Relaxed structures from a DFT study of Sb on Hf's site in HfSiO4 (I41/amd)

They can include metastable forms and reference structures, such as a clean host or a free molecule. Learned potentials proposed many of the starting structures, and made any amorphous part.

A periodic cell (Hf29O120SbSi30, charge +1), relaxed in HSE06:
180
Lattice="9.8859 3.2953 8.9375 3.2953 -9.8859 -8.9375 -3.2953 9.8859 -8.9375" pbc="T T T"
O 0.002 1.211 -15.974
Si 0.002 -0.005 -14.896
O 1.214 -3.297 -14.486
O 1.214 0.001 -13.819
Hf 3.298 -0.002 -13.412
Si 0.001 3.296 -13.4
O 3.296 -2.085 -12.987
O 3.293 2.072 -12.99
O 0 2.081 -12.329
O 0.001 4.509 -12.327
Si 3.295 -3.296 -11.92
Si 3.295 3.286 -11.916
O 2.082 -0.038 -11.497
O 4.51 -0.036 -11.498
O -2.084 6.593 -11.504
O 2.104 -3.296 -10.799
O 4.486 -3.295 -10.799
O 2.084 3.278 -10.835
O 4.504 3.277 -10.835
Si 3.295 -6.54 -10.433
Si 3.295 -0.051 -10.433
Hf -0.003 3.293 -10.423
Hf 6.59 3.295 -10.425
O 6.581 -1.219 -10.012
O 0 1.207 -10.015
O 6.59 1.209 -10.015
O 0 5.377 -10.013
O 3.295 5.369 -9.353
O 3.295 -7.735 -9.339
O 3.294 -5.299 -9.338
O 3.296 -1.292 -9.338
O 3.295 1.144 -9.339
Sb 3.295 -3.296 -8.938
Si 0.002 -0.004 -8.938
Si 6.586 -0.002 -8.938
Hf 3.294 3.285 -8.943
Si 0 6.59 -8.938
O 1.292 -3.295 -8.537
O 5.298 -3.296 -8.537
O 1.209 3.288 -8.525
O 5.376 3.289 -8.525
O 7.804 3.3 -8.525
O 5.372 -6.582 -7.863
O 1.218 -0.009 -7.863
O 5.37 -0.008 -7.864
O 7.797 -0.001 -7.86
O -1.213 6.59 -7.862
O 1.213 6.591 -7.862
Hf 3.297 6.587 -7.452
Hf 3.296 -6.608 -7.427
Si 6.539 -3.296 -7.443
Hf 3.294 0.017 -7.427
Si -0.005 3.294 -7.45
Si 6.59 3.295 -7.449
O 3.295 -4.486 -7.076
O 3.295 -2.105 -7.076
O 3.293 2.084 -7.036
O 9.888 2.085 -7.04
O 3.293 4.505 -7.04
O 6.555 -4.51 -6.377
O 6.553 -2.082 -6.378
O -0.001 2.082 -6.373
O 6.586 2.082 -6.373
O -0.003 4.506 -6.371
O 6.594 4.508 -6.373
O 0.002 8.674 -6.371
Hf 6.594 -6.595 -5.959
Si 3.295 -3.296 -5.955
Hf 6.591 0.003 -5.959
Si 3.293 3.299 -5.958
Hf 0 6.59 -5.968
Hf 6.59 6.587 -5.959
O 4.505 -6.584 -5.545
O 2.085 -0.007 -5.545
O 4.502 -0.009 -5.546
O 8.672 -0.001 -5.546
O 2.081 6.592 -5.549
O 4.509 6.591 -5.546
O 8.679 6.599 -5.546
O 2.084 -3.295 -4.888
O 4.506 -3.296 -4.888
O 8.663 -3.294 -4.885
O 2.08 3.294 -4.882
O 4.506 3.298 -4.883
O 8.675 3.292 -4.883
O 2.089 9.887 -4.885
Hf 6.589 -3.298 -4.463
Si 3.293 -0.002 -4.462
Si 9.887 -0.002 -4.476
Hf -0.003 3.297 -4.475
Hf 6.59 3.295 -4.469
Si 3.294 6.592 -4.476
O 6.592 -5.385 -4.053
O 6.591 -1.215 -4.056
O 0.001 1.222 -4.053
O 6.587 1.21 -4.055
O 6.594 5.379 -4.055
O 6.589 7.805 -4.056
O -0.001 5.38 -4.049
O 9.883 -5.378 -3.392
O 3.293 -1.214 -3.389
O 9.892 -1.21 -3.393
O 3.294 1.213 -3.392
O 9.894 1.206 -3.392
O 3.286 5.384 -3.392
O 3.288 7.8 -3.393
Hf 3.295 -3.296 -2.97
Hf 9.881 -3.299 -2.979
Si 0 0.009 -2.978
Si 6.586 -0.002 -2.98
Hf 3.298 3.295 -2.979
Hf 9.883 3.295 -2.979
Si 6.595 6.592 -2.98
Hf 3.299 9.889 -2.979
O 5.379 -3.298 -2.567
O 7.803 -3.296 -2.565
O 11.966 -3.26 -2.56
O 1.213 3.332 -2.56
O 5.377 3.299 -2.565
O 7.803 3.291 -2.565
O 5.377 9.886 -2.565
O 1.21 0.017 -1.898
O 5.38 -0.002 -1.897
O 7.801 -0.002 -1.901
O 5.379 6.592 -1.902
O 7.8 6.592 -1.897
Si 6.591 -3.3 -1.488
Hf 3.298 0.002 -1.486
Hf 9.869 -0.001 -1.51
Si 6.59 3.295 -1.489
Hf 3.312 6.591 -1.51
Si 6.589 9.89 -1.488
O 9.886 -4.505 -1.078
O 3.294 -2.083 -1.075
O 9.895 -2.077 -1.074
O 3.295 2.088 -1.078
O 9.894 2.075 -1.074
O 3.287 4.515 -1.074
O 6.597 -2.087 -0.413
O 6.596 2.081 -0.413
O 6.585 4.509 -0.413
O 6.584 8.677 -0.413
O 6.59 11.107 -0.416
Si 9.89 -3.293 0
Hf 0.001 0.009 -0.005
Hf 6.6 -0.002 0.005
Si 3.293 3.299 0
Hf 6.58 6.592 0.005
O 2.086 0.006 0.412
O 4.516 0 0.415
O 8.741 -0.001 0.401
O 4.439 6.591 0.401
O 8.664 6.59 0.415
O 8.679 -3.295 1.077
O 11.106 -3.288 1.074
O 4.504 3.296 1.077
O 8.676 3.294 1.077
Si 3.3 0 1.488
Si 9.936 0 1.495
Hf 6.59 3.295 1.487
Hf 6.588 9.889 1.486
O 6.607 -1.211 1.898
O 6.608 1.209 1.898
O 6.572 5.381 1.898
O 6.573 7.801 1.898
O 9.923 -1.214 2.559
O 3.296 1.213 2.565
O 9.921 1.214 2.56
Si 6.6 -0.001 2.978
Hf 9.882 3.299 2.979
Si 6.581 6.591 2.978
O 5.378 3.292 3.392
O 7.803 3.298 3.392
O 7.813 -0.002 4.053
O 7.796 6.589 4.053
Hf 9.887 0.002 4.475
Si 6.59 3.295 4.469
O 9.884 2.089 4.885
O 6.593 2.083 5.546
O 8.676 3.313 7.04

A periodic cell (Hf29O120SbSi30, charge -1), relaxed in HSE06:
180
Lattice="9.8859 3.2953 8.9375 3.2953 -9.8859 -8.9375 -3.2953 9.8859 -8.9375" pbc="T T T"
O -0.002 1.202 -15.975
O 1.208 -3.296 -14.482
O 1.209 -0.003 -13.822
Hf 3.292 0.001 -13.409
Si 0.001 3.285 -13.403
O 3.295 -2.077 -13.032
O 3.306 2.09 -12.987
O 0.005 2.078 -12.319
O 0 4.503 -12.331
Si 3.295 -3.296 -11.956
Si 3.3 3.308 -11.918
O 2.083 0.023 -11.511
O 4.505 0.019 -11.509
O -2.084 6.586 -11.491
O 2.019 -3.295 -10.977
O 4.572 -3.296 -10.977
O 2.084 3.324 -10.848
O 4.516 3.327 -10.848
Si 3.297 -6.66 -10.43
Si 3.294 0.069 -10.43
Hf 0.01 3.293 -10.431
Hf 6.591 3.295 -10.428
O 6.601 -1.205 -10.024
O 0.006 1.214 -10.007
O 6.583 1.216 -10.012
O 0 5.377 -10.011
O 3.294 -7.893 -9.384
O 3.297 1.301 -9.384
O 3.299 -5.511 -9.31
O 3.292 -1.081 -9.31
O 3.302 5.394 -9.346
Sb 3.295 -3.296 -8.938
Si 0 -0.002 -8.936
Si 6.589 0 -8.939
Hf 3.301 3.321 -8.933
Si 0 6.59 -8.938
O 5.51 -3.292 -8.565
O 1.222 3.3 -8.524
O 5.38 3.304 -8.523
O 7.801 3.286 -8.523
O 5.386 -6.601 -7.851
O 1.204 0.01 -7.851
O 5.386 0.012 -7.853
O 7.805 -0.007 -7.868
O -1.214 6.59 -7.864
O 1.214 6.59 -7.864
Hf 3.296 -6.593 -7.444
Si 6.66 -3.295 -7.445
Hf 3.294 0.001 -7.444
Si 0.011 3.291 -7.45
Si 6.591 3.295 -7.447
Hf 3.297 6.601 -7.444
O 3.298 2.093 -7.037
O 9.881 2.071 -7.025
O 3.3 4.519 -7.025
O 3.295 -4.572 -6.898
O 3.296 -2.019 -6.898
O 6.61 -4.506 -6.366
O 6.614 -2.083 -6.364
O 0.001 2.082 -6.371
O 6.597 2.083 -6.372
O 0.004 4.506 -6.384
O 6.584 4.506 -6.372
O -0.004 8.674 -6.384
Hf 6.588 -6.587 -5.956
Hf 0.002 -0.004 -5.956
Hf 6.587 0 -5.959
Si 3.299 3.298 -5.958
Si 9.882 3.292 -5.958
Hf 0 6.59 -5.965
Hf 6.594 6.59 -5.959
Si 3.295 -3.296 -5.919
O 8.669 -0.006 -5.556
O 4.512 6.595 -5.556
O 4.517 -6.626 -5.528
O 2.073 0.035 -5.528
O 4.516 0.037 -5.526
O 2.088 6.59 -5.545
O 8.665 6.553 -5.526
O 8.681 -3.306 -4.888
O 2.086 3.297 -4.884
O 4.512 3.286 -4.883
O 8.67 3.303 -4.883
O 2.075 9.886 -4.878
O 2.077 -3.296 -4.843
O 4.514 -3.295 -4.843
Hf 6.592 -3.292 -4.467
Si 3.294 0.009 -4.466
Si 9.876 -0.001 -4.472
Hf 0.004 3.294 -4.471
Hf 6.591 3.295 -4.469
Si 3.305 6.591 -4.472
O 6.591 -5.371 -4.06
O 6.588 -1.21 -4.053
O 6.599 1.216 -4.054
O 0.001 5.372 -4.095
O 6.582 5.374 -4.054
O 6.593 7.799 -4.053
O -0.01 1.204 -4.05
O 9.893 -5.378 -3.394
O 3.295 -1.208 -3.393
O 9.851 -1.223 -3.41
O 3.29 1.216 -3.381
O 9.849 1.221 -3.411
O 3.333 5.369 -3.411
O 3.331 7.812 -3.41
Hf 3.295 -3.296 -2.973
Hf 9.89 -3.294 -2.982
Si 6.588 0.003 -2.98
Hf 3.296 3.298 -2.979
Hf 9.885 3.291 -2.979
Si 6.593 6.586 -2.98
Hf 3.292 9.883 -2.982
O 5.379 -3.291 -2.554
O 7.804 -3.295 -2.567
O 11.971 -3.315 -2.572
O 1.212 3.272 -2.574
O 5.379 3.288 -2.566
O 7.802 3.301 -2.566
O 5.377 9.885 -2.567
O 1.211 -0.03 -1.911
O 5.367 0.005 -1.912
O 7.793 0.002 -1.9
O 5.388 6.588 -1.9
O 7.814 6.585 -1.912
Si 6.594 -3.285 -1.488
Hf 3.285 0.001 -1.493
Hf 9.884 -0.001 -1.494
Si 6.591 3.295 -1.491
Hf 3.297 6.591 -1.494
Si 6.587 9.874 -1.488
O 9.894 -4.512 -1.074
O 3.295 -2.082 -1.074
O 9.875 -2.092 -1.086
O 3.289 2.08 -1.07
O 9.874 2.09 -1.085
O 3.307 4.5 -1.085
O 6.585 -2.073 -0.414
O 6.581 2.085 -0.415
O 6.6 4.505 -0.415
O 6.596 8.663 -0.414
O 6.584 11.081 -0.408
Si 9.888 -3.296 -0.001
Hf 6.564 0.005 -0.005
Si 3.295 3.297 0.001
Hf 6.617 6.585 -0.005
Hf 6.585 13.154 0.005
O 2.073 -0.006 0.413
O 4.491 0.007 0.408
O 8.584 0.001 0.447
O 10.966 -0.004 0.372
O 4.597 6.588 0.447
O 8.69 6.583 0.408
O 8.671 -3.289 1.069
O 11.091 -3.308 1.085
O 4.511 3.303 1.074
O 8.67 3.287 1.074
Si 3.284 0.003 1.488
Si 9.817 -0.002 1.493
Hf 6.591 3.295 1.491
Hf 6.589 9.875 1.493
O 6.561 -1.211 1.911
O 6.558 1.22 1.91
O 6.623 5.37 1.91
O 6.62 7.801 1.911
O 9.862 -1.213 2.574
O 3.295 1.213 2.567
O 9.866 1.209 2.572
Si 6.577 0.004 2.98
Si 6.604 6.586 2.98
O 5.378 3.302 3.394
O 7.803 3.288 3.394
O 7.795 0.01 4.05
O 7.811 6.59 4.06
Hf 9.885 -0.004 4.471
Si 6.591 3.295 4.469
O 9.886 2.075 4.877
O 6.584 2.082 5.543
Si 9.881 3.282 5.957
O 8.666 3.263 7.027

A periodic cell (Hf29O120SbSi30, charge +1), relaxed in DD-r2SCAN (26.9% exact exchange):
180
Lattice="9.8282 3.2761 8.9057 3.2761 -9.8282 -8.9057 -3.2761 9.8282 -8.9057" pbc="T T T"
O 0.002 1.206 -15.912
Si 0.002 -0.004 -14.842
O 1.208 -3.278 -14.431
O 1.209 0.001 -13.773
Hf 3.278 -0.003 -13.363
Si 0.001 3.277 -13.351
O 3.276 -2.071 -12.935
O 3.274 2.058 -12.939
O 0 2.067 -12.289
O 0.001 4.484 -12.286
Si 3.276 -3.276 -11.875
Si 3.275 3.266 -11.872
O 2.068 -0.04 -11.45
O 4.485 -0.038 -11.451
O -2.071 6.555 -11.459
O 2.092 -3.277 -10.761
O 4.459 -3.276 -10.761
O 2.07 3.258 -10.8
O 4.479 3.257 -10.8
Si 3.275 -6.497 -10.393
Si 3.276 -0.056 -10.393
Hf -0.005 3.274 -10.385
Hf 6.552 3.276 -10.387
O 6.541 -1.214 -9.971
O 0 1.201 -9.975
O 6.551 1.203 -9.975
O 0 5.344 -9.973
O 3.276 -7.688 -9.308
O 3.275 -5.256 -9.311
O 3.276 -1.297 -9.311
O 3.275 1.135 -9.308
O 3.275 5.335 -9.324
Sb 3.276 -3.276 -8.905
Si 0.002 -0.004 -8.905
Si 6.547 -0.002 -8.905
Hf 3.274 3.263 -8.911
Si -0.001 6.552 -8.905
O 1.296 -3.276 -8.499
O 5.255 -3.277 -8.499
O 1.202 3.269 -8.49
O 5.343 3.27 -8.49
O 7.76 3.282 -8.49
O 5.338 -6.542 -7.839
O 1.213 -0.01 -7.839
O 5.336 -0.009 -7.84
O 7.753 0 -7.836
O -1.208 6.551 -7.838
O 1.207 6.553 -7.838
Hf 3.277 -6.567 -7.399
Si 6.496 -3.277 -7.418
Hf 3.274 0.015 -7.399
Si -0.006 3.275 -7.422
Si 6.552 3.276 -7.422
Hf 3.278 6.548 -7.425
O 3.276 -4.459 -7.049
O 3.275 -2.093 -7.049
O 3.273 2.069 -7.006
O 9.83 2.072 -7.011
O 3.273 4.48 -7.011
O 6.514 -4.485 -6.36
O 6.512 -2.069 -6.361
O -0.001 2.068 -6.354
O 6.547 2.068 -6.354
O -0.003 4.482 -6.352
O 6.556 4.484 -6.354
O 0.002 8.622 -6.351
Hf 6.555 -6.556 -5.937
Si 3.276 -3.276 -5.935
Hf 6.552 0.002 -5.937
Si 3.273 3.28 -5.936
Hf 6.551 6.55 -5.937
Hf -0.001 6.552 -5.946
O 4.48 -6.545 -5.521
O 2.071 -0.008 -5.52
O 4.477 -0.01 -5.521
O 8.619 0 -5.522
O 2.067 6.554 -5.525
O 4.484 6.552 -5.522
O 8.627 6.562 -5.521
O 2.071 -3.276 -4.875
O 4.48 -3.277 -4.875
O 8.61 -3.274 -4.871
O 2.066 3.275 -4.867
O 4.481 3.28 -4.869
O 8.622 3.272 -4.869
O 2.076 9.83 -4.871
Si 9.829 -0.002 -4.46
Hf -0.003 3.278 -4.458
Hf 6.552 3.276 -4.452
Si 3.274 6.553 -4.46
Hf 6.549 -3.279 -4.447
Si 3.274 -0.002 -4.445
O 6.553 -5.352 -4.034
O 6.553 -1.209 -4.038
O 0.001 1.218 -4.034
O 6.548 1.205 -4.036
O -0.001 5.347 -4.03
O 6.555 5.347 -4.036
O 6.551 7.761 -4.038
O 9.825 -5.345 -3.383
O 3.274 -1.209 -3.38
O 9.835 -1.205 -3.384
O 3.275 1.208 -3.383
O 9.837 1.201 -3.384
O 3.266 5.351 -3.384
O 3.268 7.757 -3.384
Hf 3.276 -3.276 -2.959
Hf 9.824 -3.28 -2.968
Si 0 0.01 -2.967
Si 6.548 -0.002 -2.969
Hf 3.278 3.275 -2.968
Hf 9.825 3.276 -2.968
Si 6.556 6.554 -2.969
Hf 3.28 9.832 -2.968
O 5.346 -3.279 -2.553
O 7.76 -3.277 -2.551
O 5.344 3.28 -2.551
O 7.759 3.272 -2.551
O 5.344 9.829 -2.551
O 11.895 -3.239 -2.545
O 1.207 3.315 -2.544
O 1.205 0.018 -1.894
O 5.348 -0.003 -1.894
O 7.758 -0.002 -1.899
O 5.345 6.554 -1.899
O 7.755 6.555 -1.894
Si 6.553 -3.282 -1.482
Hf 3.28 0.002 -1.479
Hf 9.813 -0.001 -1.505
Si 6.552 3.276 -1.483
Hf 3.29 6.553 -1.505
Si 6.551 9.834 -1.482
O 9.828 -4.48 -1.069
O 3.275 -2.069 -1.067
O 9.838 -2.063 -1.066
O 3.276 2.075 -1.069
O 9.837 2.06 -1.065
O 3.266 4.492 -1.065
O 6.559 -2.073 -0.415
O 6.558 2.067 -0.415
O 6.546 4.485 -0.415
O 6.545 8.625 -0.415
O 6.552 11.045 -0.418
Si 9.832 -3.274 0
Hf 0.001 0.013 -0.005
Hf 6.564 -0.002 0.006
Si 3.273 3.28 0
Hf 6.539 6.554 0.006
O 2.073 0.007 0.416
O 4.493 0 0.419
O 8.692 -0.001 0.403
O 4.411 6.553 0.403
O 8.61 6.552 0.419
O 8.626 -3.276 1.07
O 11.044 -3.267 1.066
O 4.479 3.276 1.07
O 8.624 3.275 1.07
Si 3.281 0.001 1.483
Si 9.883 0 1.488
Hf 6.552 3.276 1.483
Hf 6.549 9.832 1.48
O 6.57 -1.206 1.895
O 6.571 1.204 1.895
O 6.532 5.348 1.895
O 6.533 7.758 1.895
O 9.867 -1.208 2.545
O 9.865 1.209 2.546
O 3.276 1.208 2.552
Si 6.562 -0.001 2.968
Hf 9.824 3.28 2.969
Si 6.542 6.553 2.968
O 5.345 3.273 3.384
O 7.759 3.279 3.384
O 7.769 -0.002 4.035
O 7.751 6.55 4.035
Hf 9.83 0.003 4.459
Si 6.552 3.276 4.453
O 9.826 2.076 4.872
O 6.555 2.069 5.522
O 8.624 3.295 7.011

A periodic cell (Hf29O120SbSi30, charge -1), relaxed in DD-r2SCAN (26.9% exact exchange):
180
Lattice="9.8282 3.2761 8.9057 3.2761 -9.8282 -8.9057 -3.2761 9.8282 -8.9057" pbc="T T T"
O -0.003 1.196 -15.914
O 1.201 -3.277 -14.425
O 1.203 -0.002 -13.776
Hf 3.271 0.001 -13.36
Si 0 3.266 -13.354
O 3.274 -2.063 -12.982
O 3.286 2.076 -12.936
O 0.004 2.065 -12.277
O -0.001 4.478 -12.29
Si 3.275 -3.276 -11.913
Si 3.28 3.289 -11.874
O 2.068 0.022 -11.466
O 4.48 0.018 -11.464
O -2.071 6.548 -11.445
O 2.004 -3.276 -10.942
O 4.546 -3.277 -10.942
O 2.07 3.305 -10.812
O 4.49 3.308 -10.812
Si 3.276 -6.619 -10.392
Si 3.274 0.067 -10.392
Hf 0.009 3.274 -10.393
Hf 6.551 3.276 -10.39
O 6.562 -1.199 -9.983
O 0.006 1.209 -9.966
O 6.543 1.21 -9.971
O -0.001 5.344 -9.97
O 3.273 -7.847 -9.354
O 3.277 1.294 -9.354
O 3.279 -5.476 -9.28
O 3.272 -1.077 -9.28
O 3.282 5.362 -9.315
Sb 3.275 -3.276 -8.904
Si 6.549 0 -8.906
Hf 3.281 3.303 -8.9
Si -0.001 6.552 -8.905
O 5.474 -3.273 -8.53
O 1.216 3.281 -8.489
O 5.346 3.285 -8.487
O 7.756 3.267 -8.487
O 5.352 -6.563 -7.826
O 1.198 0.01 -7.826
O 5.351 0.012 -7.828
O 7.76 -0.007 -7.843
O -1.209 6.552 -7.839
O 1.207 6.552 -7.839
Hf 3.276 -6.554 -7.417
Si 6.618 -3.275 -7.417
Hf 3.274 0.002 -7.417
Si 0.01 3.272 -7.423
Si 6.551 3.276 -7.419
Hf 3.277 6.562 -7.417
O 3.277 2.079 -7.008
O 9.822 2.058 -6.995
O 3.28 4.494 -6.995
O 3.275 -4.547 -6.868
O 3.276 -2.006 -6.868
O 0 2.068 -6.351
O 6.558 2.07 -6.352
O 0.003 4.482 -6.365
O 6.544 4.482 -6.352
O -0.005 8.622 -6.365
O 6.57 -4.481 -6.346
O 6.574 -2.069 -6.344
Hf 6.549 -6.549 -5.934
Si 3.275 -3.276 -5.896
Hf 0.001 -0.004 -5.934
Hf 6.548 0 -5.937
Si 3.279 3.278 -5.936
Si 9.823 3.273 -5.936
Hf -0.001 6.552 -5.943
Hf 6.555 6.551 -5.937
O 4.492 -6.589 -5.503
O 2.059 0.036 -5.503
O 4.491 0.038 -5.502
O 8.616 -0.006 -5.532
O 8.612 6.514 -5.502
O 2.073 6.552 -5.52
O 4.486 6.557 -5.532
O 8.627 -3.287 -4.874
O 2.071 3.278 -4.87
O 4.486 3.267 -4.869
O 8.616 3.285 -4.869
O 2.061 9.828 -4.863
O 2.062 -3.277 -4.828
O 4.488 -3.276 -4.828
Si 9.817 -0.001 -4.455
Hf 0.003 3.275 -4.454
Hf 6.551 3.276 -4.452
Si 3.285 6.553 -4.455
Hf 6.552 -3.273 -4.45
Si 3.274 0.009 -4.449
O 0 5.339 -4.076
O 6.551 -5.338 -4.041
O 6.549 -1.204 -4.034
O -0.012 1.199 -4.03
O 6.56 1.211 -4.035
O 6.542 5.341 -4.035
O 6.553 7.756 -4.034
O 9.835 -5.345 -3.385
O 3.275 -1.203 -3.384
O 9.791 -1.217 -3.401
O 3.27 1.211 -3.372
O 9.789 1.215 -3.402
O 3.313 5.336 -3.402
O 3.311 7.769 -3.401
Hf 3.275 -3.276 -2.961
Hf 9.831 -3.274 -2.97
Si 6.549 0.004 -2.968
Hf 3.276 3.279 -2.967
Hf 9.827 3.272 -2.967
Si 6.554 6.548 -2.968
Hf 3.271 9.826 -2.97
O 7.759 -3.276 -2.553
O 11.899 -3.295 -2.558
O 1.206 3.253 -2.56
O 5.345 3.269 -2.552
O 7.757 3.283 -2.552
O 5.343 9.828 -2.553
O 5.345 -3.272 -2.539
O 1.204 -0.03 -1.907
O 5.333 0.005 -1.909
O 7.748 0.002 -1.896
O 5.354 6.55 -1.896
O 7.769 6.547 -1.909
Si 6.555 -3.265 -1.481
Hf 3.265 0.002 -1.487
Hf 9.825 -0.001 -1.487
Si 6.551 3.276 -1.484
Hf 3.277 6.553 -1.487
Si 6.547 9.817 -1.481
O 9.835 -4.487 -1.065
O 3.275 -2.068 -1.065
O 9.817 -2.077 -1.078
O 3.269 2.067 -1.061
O 9.815 2.076 -1.076
O 3.287 4.476 -1.076
O 6.546 -2.059 -0.415
O 6.542 2.071 -0.417
O 6.56 4.481 -0.417
O 6.556 8.611 -0.415
O 6.544 11.018 -0.409
Si 9.829 -3.276 -0.001
Hf 6.524 0.005 -0.004
Si 3.275 3.278 0.002
Si 9.827 3.274 0.002
Hf 6.578 6.546 -0.004
Hf 6.546 13.077 0.006
O 2.058 -0.006 0.417
O 4.465 0.007 0.411
O 10.904 -0.004 0.376
O 8.637 6.545 0.411
O 8.533 0.002 0.45
O 4.569 6.55 0.45
O 8.618 -3.27 1.062
O 11.027 -3.288 1.078
O 4.486 3.284 1.067
O 8.617 3.268 1.067
Si 3.264 0.004 1.483
Si 9.76 -0.001 1.488
Hf 6.551 3.276 1.486
Hf 6.549 9.817 1.489
O 6.522 -1.206 1.909
O 6.519 1.214 1.908
O 6.584 5.337 1.908
O 6.581 7.757 1.909
O 9.805 -1.207 2.562
O 3.275 1.208 2.555
O 9.808 1.204 2.56
Si 6.538 0.004 2.971
Si 6.564 6.547 2.971
O 5.344 3.283 3.387
O 7.758 3.268 3.387
O 7.751 0.01 4.032
O 7.766 6.552 4.042
Hf 9.826 -0.004 4.456
Si 6.551 3.276 4.454
O 9.827 2.061 4.865
O 6.544 2.069 5.521
Si 9.823 3.263 5.937
O 8.613 3.243 6.999

A periodic cell (Hf29O120SbSi30, charge +1), relaxed in r2SCAN:
180
Lattice="9.8719 3.2906 8.956 3.2906 -9.8719 -8.956 -3.2906 9.8719 -8.956" pbc="T T T"
O 0.001 1.212 -16.004
Si 0.001 -0.006 -14.926
O 1.215 -3.293 -14.514
O 1.216 0 -13.849
Hf 3.292 -0.001 -13.44
Si 0.001 3.292 -13.427
O 3.291 -2.078 -13.013
O 3.289 2.066 -13.015
O 0 2.074 -12.356
O 0.002 4.506 -12.354
Si 3.29 -3.291 -11.947
Si 3.29 3.282 -11.94
O 2.075 -0.035 -11.519
O 4.506 -0.033 -11.52
O -2.078 6.583 -11.525
O 2.078 3.274 -10.86
O 4.502 3.274 -10.86
O 2.095 -3.292 -10.829
O 4.485 -3.29 -10.829
Si 3.29 -6.537 -10.454
Si 3.29 -0.045 -10.454
Hf -0.003 3.288 -10.444
Hf 6.581 3.29 -10.446
O 6.572 -1.22 -10.03
O 0 1.209 -10.033
O 6.58 1.211 -10.033
O 0.001 5.366 -10.031
O 3.29 -7.734 -9.361
O 3.29 -5.299 -9.355
O 3.29 -1.283 -9.355
O 3.29 1.152 -9.361
O 3.29 5.358 -9.374
Sb 3.29 -3.291 -8.956
Si 0.002 -0.004 -8.956
Si 6.577 -0.002 -8.956
Hf 3.289 3.282 -8.961
Si -0.001 6.581 -8.956
O 1.282 -3.29 -8.556
O 5.298 -3.291 -8.556
O 1.211 3.284 -8.54
O 5.365 3.285 -8.54
O 7.797 3.296 -8.54
O 5.361 -6.573 -7.881
O 1.219 -0.009 -7.881
O 5.358 -0.008 -7.881
O 7.79 -0.001 -7.878
O -1.216 6.58 -7.88
O 1.215 6.582 -7.88
Si 6.536 -3.291 -7.457
Si -0.005 3.289 -7.465
Si 6.581 3.291 -7.464
Hf 3.293 6.579 -7.467
Hf 3.291 -6.6 -7.442
Hf 3.289 0.018 -7.442
O 3.291 -4.486 -7.082
O 3.29 -2.096 -7.082
O 9.873 2.077 -7.052
O 3.288 4.504 -7.052
O 3.288 2.079 -7.047
O 6.548 -4.507 -6.392
O 6.546 -2.075 -6.392
O -0.001 2.075 -6.388
O 6.577 2.075 -6.387
O -0.002 4.504 -6.387
O 6.585 4.506 -6.388
O 0.001 8.659 -6.386
Hf 6.585 -6.585 -5.971
Si 3.29 -3.291 -5.964
Hf 6.581 0.003 -5.971
Si 3.288 3.296 -5.97
Hf -0.001 6.581 -5.98
Hf 6.58 6.578 -5.971
O 4.503 -6.575 -5.554
O 2.078 -0.007 -5.554
O 4.499 -0.009 -5.554
O 8.655 -0.001 -5.555
O 2.074 6.583 -5.558
O 4.506 6.582 -5.555
O 8.663 6.59 -5.554
O 2.077 -3.29 -4.898
O 4.503 -3.291 -4.898
O 8.647 -3.289 -4.896
O 2.074 3.291 -4.893
O 4.503 3.295 -4.894
O 8.658 3.286 -4.894
O 2.082 9.874 -4.896
Hf 6.58 -3.293 -4.471
Si 3.288 -0.001 -4.471
Si 9.873 -0.002 -4.485
Hf -0.003 3.292 -4.484
Hf 6.581 3.291 -4.478
Si 3.289 6.583 -4.485
O 6.583 -5.373 -4.059
O 6.581 -1.217 -4.062
O 0.001 1.224 -4.059
O 6.576 1.213 -4.061
O -0.001 5.368 -4.057
O 6.585 5.368 -4.061
O 6.581 7.798 -4.062
O 9.869 -5.367 -3.401
O 3.288 -1.216 -3.398
O 9.878 -1.213 -3.402
O 3.289 1.216 -3.4
O 9.88 1.209 -3.401
O 3.282 5.372 -3.401
O 3.283 7.794 -3.402
Hf 3.29 -3.291 -2.975
Hf 9.867 -3.295 -2.985
Si 0 0.008 -2.984
Si 6.575 -0.002 -2.986
Hf 3.293 3.29 -2.985
Hf 9.868 3.291 -2.985
Si 6.586 6.583 -2.986
Hf 3.294 9.876 -2.985
O 5.368 -3.293 -2.569
O 7.796 -3.291 -2.567
O 11.946 -3.258 -2.563
O 1.215 3.325 -2.563
O 5.366 3.294 -2.568
O 7.796 3.287 -2.568
O 5.365 9.872 -2.567
O 1.212 0.016 -1.904
O 5.367 -0.002 -1.903
O 7.792 -0.002 -1.908
O 5.369 6.583 -1.908
O 7.794 6.583 -1.903
Si 6.582 -3.295 -1.49
Hf 3.292 0.002 -1.488
Hf 9.853 -0.001 -1.513
Si 6.581 3.29 -1.492
Hf 3.309 6.582 -1.513
Si 6.58 9.876 -1.491
O 9.872 -4.502 -1.077
O 3.289 -2.076 -1.075
O 9.88 -2.071 -1.074
O 3.29 2.081 -1.077
O 9.879 2.068 -1.074
O 3.283 4.513 -1.074
O 6.587 -2.079 -0.415
O 6.586 2.074 -0.416
O 6.576 4.507 -0.416
O 6.574 8.66 -0.415
O 6.58 11.094 -0.418
Si 9.875 -3.289 0.001
Hf 0.001 0.008 -0.005
Hf 6.589 -0.001 0.006
Si 3.288 3.294 0
Hf 6.572 6.582 0.006
O 2.078 0.006 0.416
O 4.513 0 0.419
O 8.719 0 0.406
O 4.443 6.582 0.406
O 8.649 6.581 0.419
O 8.662 -3.29 1.078
O 11.094 -3.283 1.075
O 4.502 3.291 1.078
O 8.66 3.29 1.078
Si 3.294 0.001 1.491
Si 9.916 0 1.499
Hf 6.581 3.291 1.491
Hf 6.578 9.874 1.489
O 6.597 -1.213 1.905
O 6.598 1.212 1.905
O 6.564 5.369 1.905
O 6.564 7.794 1.905
O 9.906 -1.216 2.564
O 3.29 1.215 2.568
O 9.904 1.216 2.564
Si 6.589 0 2.985
Hf 9.868 3.294 2.985
Si 6.572 6.581 2.985
O 5.366 3.288 3.402
O 7.795 3.293 3.402
O 7.805 -0.002 4.06
O 7.789 6.579 4.06
Hf 9.872 0.002 4.485
Si 6.581 3.291 4.478
O 9.87 2.082 4.897
O 6.583 2.076 5.555
O 8.659 3.307 7.052
